Relaxed surfaces of PtSnI6 (R-3)

Miller indices refer to the conventional cell with roughly a = 7.2 Å, c = 20.2 Å. A slab's termination, or an adsorbate's site, needn't be the most stable one. Unless it was free, the lattice is the bulk crystal's, which may come from another functional.

A (0001) slab (24 I, 4 Pt and 4 Sn atoms), relaxed in r2SCAN+rVV10 with the first 14 atoms held:
32
Lattice="7.0619 0 0 0 12.2316 0 0 0 27.6884" pbc="T T F"
I 6.117 2.085 12.291
I 2.198 4.255 12.291
I 5.809 5.891 12.291
I 2.586 8.2 12.291
I 5.729 10.371 12.291
I 2.278 12.007 12.291
Pt 0 4.077 13.844
Pt 3.531 10.193 13.844
I 1.253 2.263 15.398
I 4.864 3.899 15.398
I 0.945 6.07 15.398
I 4.784 8.379 15.398
I 1.333 10.015 15.398
I 4.476 12.186 15.398
I 4.64 0.508 7.957
I 5.562 9.158 7.96
I 3.647 4.381 8.283
I 2.431 6.944 8.437
Pt 6.823 11.394 8.428
I 0.958 1.489 8.7
I 1.944 10.068 8.856
Sn 3.44 1.953 10.473
Sn 7.058 8.247 10.579
Sn 3.535 6.023 17.11
Sn 0.091 0.085 17.215
I 1.587 4.202 18.832
I 2.573 0.549 18.989
Pt 3.77 2.876 19.26
I 1.1 7.326 19.252
I 6.946 9.889 19.405
I 5.952 1.531 19.732
I 5.031 5.113 19.728

A (0001) slab (12 I, 2 Pt and 2 Sn atoms), relaxed in r2SCAN+rVV10 with the first 8 atoms held:
16
Lattice="7.0619 0 0 -3.531 6.1158 0 0 0 25.8896" pbc="T T F"
I 0.945 1.993 10.247
I -2.278 4.302 10.247
I 1.333 5.938 10.247
Sn 3.531 2.039 12.045
I -0.945 2.085 13.844
I 2.198 4.255 13.844
I -1.253 5.891 13.844
Pt 0 4.077 15.398
I 2.15 0.073 7.125
I 5.924 1.825 7.125
I 2.519 4.218 7.125
Pt 0 0 8.678
I 1.266 2.217 17.052
I -2.244 3.911 17.052
I 0.978 6.104 17.052
Sn 0 0 18.4

A (01-12) slab (18 I, 3 Pt and 3 Sn atoms), relaxed in r2SCAN+rVV10 with the first 10 atoms held:
24
Lattice="7.0619 0 0 0 7.8466 0 0 0 29.4452" pbc="T T F"
I 1.253 1.875 11.855
I 2.278 5.775 12.365
I 4.476 0.676 13.827
I 5.729 4.925 13.763
Sn 0 2.236 14.723
Pt 3.531 6.16 14.723
I 2.586 3.797 15.618
I 1.333 7.394 15.682
I 4.784 6.544 17.08
I 5.809 2.597 17.591
I 5.752 0.994 7.216
I 2.123 0.221 8.531
I 0.894 3.803 8.595
Pt 6.992 1.453 9.524
Sn 3.524 5.483 9.638
I 4.801 2.696 10.505
I 6.123 6.949 10.5
I 2.261 1.777 18.94
I 0.938 5.37 18.945
Sn 3.538 6.837 19.808
Pt 0.07 3.02 19.921
I 6.168 0.67 20.851
I 4.939 4.252 20.914
I 1.31 3.479 22.229

A (11-23) slab (24 I, 4 Pt and 4 Sn atoms), relaxed in r2SCAN+rVV10 with the first 9 atoms held:
32
Lattice="7.8466 0 0 3.1778 11.8116 0 0 0 26.706" pbc="T T F"
Pt 9.338 8.043 12.097
I 6.975 8.494 13.318
I 4.925 1.018 13.388
I 5.775 4.732 13.661
I 1.875 5.876 13.656
Sn 5.414 11.21 13.659
I 2.726 9.59 13.93
I 0.676 2.114 14
Pt 6.16 2.565 15.221
I 7.707 9.781 6.373
I 7.58 0.769 6.848
I 3.393 2.076 6.91
I 8.594 4.394 7.275
I 5.027 5.839 7.705
Sn 8.086 11.745 8.244
Pt 1.295 2.151 8.585
I 5.164 11.606 9.759
I 6.995 2.447 10.159
I 8.092 6.615 10.194
Sn 5.345 5.147 10.401
I 2.833 3.357 10.517
I 8.993 10.275 10.567
I 3.779 7.76 10.747
I 3.805 3.007 16.477
Sn 1.985 5.768 16.524
I 6.03 11.116 16.524
I 6.717 0.441 16.831
I 7.485 3.962 17.098
I 7.959 8.094 17.329
Pt 5.409 8.735 17.391
I 4.677 6.358 18.033
I 3.231 9.635 18.42

A (01-15) slab (48 I, 8 Pt and 8 Sn atoms), relaxed in r2SCAN+rVV10 with the first 26 atoms held:
64
Lattice="12.7008 0 0 -3.9266 13.5671 0 0 0 27.723" pbc="T T F"
I 1.209 5.33 11.567
I -0.754 12.114 11.567
I 6.877 4.278 11.896
I 4.914 11.062 11.896
Sn 9.235 6.349 12.181
Sn 7.272 13.132 12.181
I 0.855 1.635 12.466
I -1.108 8.419 12.466
I 6.523 0.583 12.796
I 4.56 7.367 12.796
I 10.94 4.15 13.659
I 8.977 10.933 13.659
Pt 0.921 3.942 13.861
Pt -1.042 10.726 13.861
I 3.603 3.735 14.064
I 1.639 10.519 14.064
I 9.983 0.518 14.927
I 8.02 7.302 14.927
I 0.987 6.25 15.257
I -0.976 13.033 15.257
Sn 5.308 1.536 15.542
Sn 3.345 8.32 15.542
I 7.666 3.607 15.826
I 5.703 10.39 15.826
I 0.633 2.554 16.156
I -1.33 9.338 16.156
I -0.281 13.348 6.871
I 0.911 5.734 7.36
I 4.915 9.986 8.133
I -1.987 10.258 8.096
I 0.816 1.83 8.242
I 7.208 3.309 8.202
Pt -2.436 12.854 8.259
Sn 0.715 11.386 8.985
Sn 2.514 4.285 9.115
I 4.777 6.353 9.135
I 3.273 13.256 9.102
I 7.962 12.286 9.337
I 10.412 6.007 9.656
I 4.313 1.968 10.25
I 2.105 8.848 10.322
Pt 6.966 1.974 10.494
Pt 4.782 8.724 10.477
I 7.468 8.467 10.571
I 9.644 1.91 10.736
I 2.935 12.758 16.987
Pt 7.798 5.945 17.245
I 5.112 6.202 17.152
Pt 5.614 12.694 17.229
I 10.475 5.82 17.401
I 8.267 12.7 17.473
I 2.168 8.661 18.067
I 4.618 2.382 18.386
I 9.306 1.412 18.621
I 7.803 8.315 18.588
Sn -2.635 10.384 18.608
Sn -0.836 3.282 18.738
Pt 2.314 1.814 19.464
I 5.372 11.36 19.521
I -0.937 12.838 19.481
I 1.866 4.41 19.627
I 7.665 4.683 19.59
I -1.032 8.935 20.363
I 0.16 1.32 20.852

A (10-11) slab (36 I, 6 Pt and 6 Sn atoms), relaxed in r2SCAN+rVV10 with the first 22 atoms held:
48
Lattice="7.8466 0 0 -1.4909 12.613 0 0 0 31.8338" pbc="T T F"
I 7.462 1.251 12.424
I 2.793 7.558 12.424
Sn 7.101 4.33 12.991
Sn 2.432 10.636 12.991
I 3.562 1.101 13.559
I 6.74 7.408 13.559
I 1.943 4.378 14.633
I 5.121 10.685 14.633
I 5.54 3.623 15.636
I 0.872 9.93 15.636
Pt 3.178 2.353 15.917
Pt 6.356 8.659 15.917
I 0.815 1.082 16.198
I 3.993 7.388 16.198
I 4.412 0.327 17.201
I -0.256 6.634 17.201
I 2.793 3.604 18.275
I 5.971 9.911 18.275
Sn 7.101 0.376 18.843
Sn 2.432 6.682 18.843
I 6.74 3.454 19.41
I 2.071 9.76 19.41
I 4.06 5.195 7.714
I -1.046 11.222 7.828
Sn -0.554 6.358 8.05
I 1.792 8.239 8.723
I 6.691 1.973 8.771
I 2.423 1.152 9.733
I 5.566 7.839 9.878
Pt 3.291 6.369 10.021
I 1.024 4.82 10.069
Pt -1.424 12.6 10.08
I 3.981 11.351 10.365
I 4.473 4.338 11.337
I -0.25 10.573 11.432
I 5.115 6.746 20.402
I 1.883 0.367 20.496
I 0.884 5.967 21.469
Pt 6.289 4.718 21.754
Pt 1.574 10.949 21.813
I 3.84 12.498 21.765
I -0.702 9.479 21.956
I 3.933 3.553 22.1
I 7.511 2.732 23.063
I 3.073 9.079 23.111
Sn 5.419 10.961 23.784
I 5.91 6.096 24.006
I 0.805 12.124 24.12

A (02-21) slab (24 I, 4 Pt and 4 Sn atoms), relaxed in r2SCAN+rVV10 with the first 11 atoms held:
32
Lattice="7.0619 0 0 -3.531 13.5625 0 0 0 27.4038" pbc="T T F"
I 2.198 11.134 11.781
Pt 0 12.643 12.19
I 1.333 0.59 12.6
I 5.809 4.139 13.186
I 0.945 7.237 13.477
Sn 3.531 9.023 13.702
I -0.945 10.808 13.927
I 4.784 0.344 14.217
I 2.198 3.893 14.804
Pt 0 5.402 15.213
I 4.864 6.911 15.623
I 2.338 5.302 7.121
I 4.607 8.4 7.535
Sn 0.083 9.791 8.064
I 5.672 4.829 8.775
Pt 3.529 6.416 9.218
I 1.223 7.801 9.8
I -1.3 11.42 10.1
I 4.552 0.927 10.454
Sn -0.003 2.935 10.824
I 2.606 4.537 10.94
I 4.807 7.585 11.28
I -2.648 13.533 15.955
I 2.521 10.283 16.508
Sn 3.239 1.536 16.863
I 6.094 3.56 16.923
I 1.143 6.649 17.243
I -1.018 10.478 17.783
Pt 3.887 12.031 18.07
I 1.593 13.363 18.608
I 1.642 0.344 19.512
I 3.369 10.518 20.199

A (11-26) slab (30 I, 5 Pt and 5 Sn atoms), relaxed in r2SCAN+rVV10 with the first 18 atoms held:
40
Lattice="10.5565 0 0 -4.7242 11.2825 0 0 0 27.9831" pbc="T T F"
Sn 2.771 3.37 11.56
Pt 8.049 3.37 11.56
I 5.661 2.177 11.947
I 3.877 6.287 12.002
I 2.2 9.712 12.215
I 9.173 1.681 13.337
I 7.496 5.106 13.55
I 5.713 9.215 13.605
Sn -1.954 8.022 13.992
Pt 3.325 8.022 13.992
I 0.937 6.829 14.378
I -0.847 10.939 14.433
I 2.2 3.082 14.646
I 4.449 6.333 15.768
I 5.713 2.585 16.036
I 2.772 9.758 15.981
Pt 3.325 1.392 16.423
Sn 8.603 1.392 16.423
I -1.921 8.314 7.283
I 1.095 0.398 7.404
I 4.603 0.003 8.772
Pt -2.478 10.075 9.188
Sn 2.985 10.127 9.395
I 8.67 1.631 9.54
I 5.727 8.797 9.568
I 6.971 4.985 9.743
I -1.312 8.357 10.941
I -0.093 4.535 11.124
I 1.662 0.497 11.238
I -0.845 4.265 16.745
I 0.91 0.227 16.859
I -2.595 7.687 17.042
I -0.322 11.06 18.24
I 2.703 3.131 18.443
I 0.923 7.248 18.415
Sn 3.664 5.917 18.588
Pt -1.429 5.97 18.795
I 6.77 4.759 19.211
I -0.278 4.365 20.579
I -1.986 7.73 20.7

A (2-1-16) slab (30 I, 5 Pt and 5 Sn atoms), relaxed in r2SCAN+rVV10 with the first 24 atoms held:
40
Lattice="10.5565 0 0 -4.7242 11.2825 0 0 0 29.2838" pbc="T T F"
I 2.388 5.47 11.735
I 1.124 9.068 11.947
I 4.172 1.94 12.002
Pt 0 6.63 12.211
Sn 5.278 6.63 12.211
I 0.553 0.038 12.42
I -1.124 4.193 12.474
I -2.388 7.791 12.687
I 7.112 0.818 14.166
I 5.848 4.416 14.378
I 4.172 8.57 14.433
Sn -0.554 1.978 14.642
Pt 4.724 1.978 14.642
I 0.553 6.668 14.851
I -1.124 10.823 14.906
I 2.336 3.138 15.118
I 7.112 7.448 16.597
I 5.848 11.046 16.809
I 8.896 3.918 16.864
Sn -0.554 8.608 17.073
Pt 4.724 8.608 17.073
I 5.277 2.016 17.282
I 3.6 6.171 17.337
I 2.336 9.769 17.549
I 5.278 11.034 7.174
I -2.406 9.912 9.302
I 1.195 2.253 9.379
I -0.495 6.51 9.6
Pt 5.828 11.199 9.766
Sn 0.298 11.141 10.039
I 4.645 8.744 10.071
I 8.161 1.107 10.19
I 1.287 2.849 19.094
Sn 4.426 4.097 19.244
I 0.079 6.494 19.212
Pt -1.104 4.04 19.518
I 5.219 8.729 19.684
I 8.253 1.703 19.904
I 7.13 5.326 19.981
I -0.553 4.204 22.11

A (10-14) slab (18 I, 3 Pt and 3 Sn atoms), relaxed in r2SCAN+rVV10 with the first 8 atoms held:
24
Lattice="7.0619 0 0 0 10.5565 0 0 0 26.9785" pbc="T T F"
I 6.117 0.553 12.071
I 1.333 5.848 12.403
I 4.784 7.112 13.442
I 2.278 2.336 13.537
Pt 3.531 4.724 13.489
Sn 3.531 10.002 13.489
I 5.729 3.6 14.576
I 0.945 8.896 14.908
I 1.099 10.03 7.221
I 5.014 1.174 8.435
Pt 0.048 0.008 9.601
I 1.353 2.369 9.56
I 5.877 8.176 9.582
Sn 0.028 5.103 9.857
I 2.247 9.397 10.696
I 4.531 4.126 10.958
I 2.531 5.322 16.02
I 4.815 0.051 16.283
Sn 7.034 4.346 17.121
I 1.185 1.272 17.396
I 5.709 7.08 17.419
Pt 7.014 9.441 17.378
I 2.048 8.274 18.544
I 5.963 9.975 19.758

A (2-1-13) slab (24 I, 4 Pt and 4 Sn atoms), relaxed in r2SCAN+rVV10 with the first 15 atoms held:
32
Lattice="7.8466 0 0 3.1778 11.8116 0 0 0 28.9894" pbc="T T F"
I 8.662 4.235 12.548
I 10.64 11.73 12.477
I 9.79 7.874 12.821
Pt 3.178 5.478 12.933
I 4.412 3.083 13.045
I 5.54 6.721 13.318
I 6.74 11.038 13.388
Sn 7.101 2.312 14.495
I 2.793 5.397 15.601
I 3.993 9.713 15.672
I 1.943 1.541 15.945
Pt 6.356 10.957 16.057
I 7.59 8.561 16.169
I 5.54 0.388 16.442
I 6.74 4.704 16.512
I 0.628 0.047 7.239
I 8.779 10.473 9.301
I 6.734 2.292 9.672
Pt 3.303 11.754 9.832
I 4.456 9.28 9.913
I 2.485 1.056 10.267
I 3.551 5.408 10.315
Sn 7.07 8.858 11.352
Sn 2.572 7.701 17.404
I 3.963 3.245 18.375
I 5.906 11.113 18.982
I 7.581 2.017 19.22
Pt 6.268 4.399 19.181
I 5.017 6.788 19.189
I 8.595 5.628 19.76
Sn 2.495 1.879 20.45
I 5.549 4.023 21.736
